Relaxed surfaces of BiSr3C4O12Rb4SF3 (Pmm2)

Miller indices refer to the conventional cell with roughly a = 10.6 Å, b = 5.0 Å, c = 9.1 Å. A slab's termination, or an adsorbate's site, needn't be the most stable one. Unless it was free, the lattice is the bulk crystal's, which may come from another functional.

A (010) slab (3 Bi, 12 C, 9 F, 36 O, 12 Rb, 3 S and 9 Sr atoms), relaxed in r2SCAN+rVV10 with the first 28 atoms held:
84
Lattice="9.0297 0 0 0 10.4774 0 0 0 28.4692" pbc="T T F"
Bi -0.001 0 12.978
O 4.762 0 12.978
C 6.053 0 12.978
O 6.695 1.116 12.978
O 2.154 1.499 12.978
O 0.21 2.599 12.978
C 1.497 2.609 12.978
Sr 4.509 2.612 12.978
O 2.134 3.73 12.978
O 6.646 4.124 12.978
Sr 0.008 5.239 12.978
O 4.711 5.239 12.978
C 5.998 5.239 12.978
O 6.646 6.353 12.978
O 2.134 6.747 12.978
O 0.21 7.878 12.978
C 1.497 7.868 12.978
Sr 4.509 7.866 12.978
O 2.154 8.978 12.978
O 6.695 9.361 12.978
Rb 3.092 0 15.492
S 8.755 0 15.492
F 4.482 2.666 15.492
Rb 7.409 2.812 15.492
F 0.006 5.239 15.492
Rb 2.99 5.239 15.492
Rb 7.409 7.665 15.492
F 4.482 7.811 15.492
Bi 9.02 0 7.701
O 6.708 1.114 7.886
O 2.13 1.476 7.894
O 0.196 2.587 7.886
O 0.196 7.89 7.886
O 2.13 9.002 7.894
O 6.708 9.363 7.886
C 6.078 0 8.026
C 1.476 2.578 8.025
C 1.476 7.899 8.025
Sr 4.504 2.609 8.18
O 6.632 4.124 8.229
O 4.698 5.239 8.214
C 5.986 5.239 8.228
Sr 9.018 5.239 8.175
O 6.632 6.353 8.229
Sr 4.504 7.868 8.18
O 4.819 0 8.298
O 2.104 3.674 8.287
O 2.104 6.803 8.287
S 0.002 0 10.116
Rb 3.126 0 10.533
F 4.52 2.621 10.543
Rb 7.473 2.709 10.53
F 9.005 5.239 10.54
Rb 7.473 7.768 10.53
F 4.52 7.857 10.543
Rb 2.988 5.239 10.568
O 4.77 0 17.85
Sr 4.48 2.612 17.931
O 2.09 3.688 17.856
O 6.613 4.125 17.893
O 4.678 5.239 17.86
C 5.965 5.239 17.882
Sr 9.005 5.239 17.935
O 6.613 6.352 17.893
O 2.09 6.79 17.856
Sr 4.48 7.865 17.931
C 1.453 2.582 18.044
C 1.453 7.896 18.044
C 6.041 0 18.081
O 2.103 1.47 18.126
O 0.171 2.587 18.15
O 0.171 7.89 18.15
O 2.103 9.007 18.126
O 6.671 1.115 18.2
O 6.671 9.362 18.2
Bi 8.999 0 18.411
F 4.48 2.768 20.265
Rb 2.94 5.239 20.266
F 8.98 5.239 20.27
F 4.48 7.709 20.265
Rb 3.3 0 20.428
Rb 7.367 2.876 20.442
Rb 7.367 7.601 20.442
S 0 0 20.887
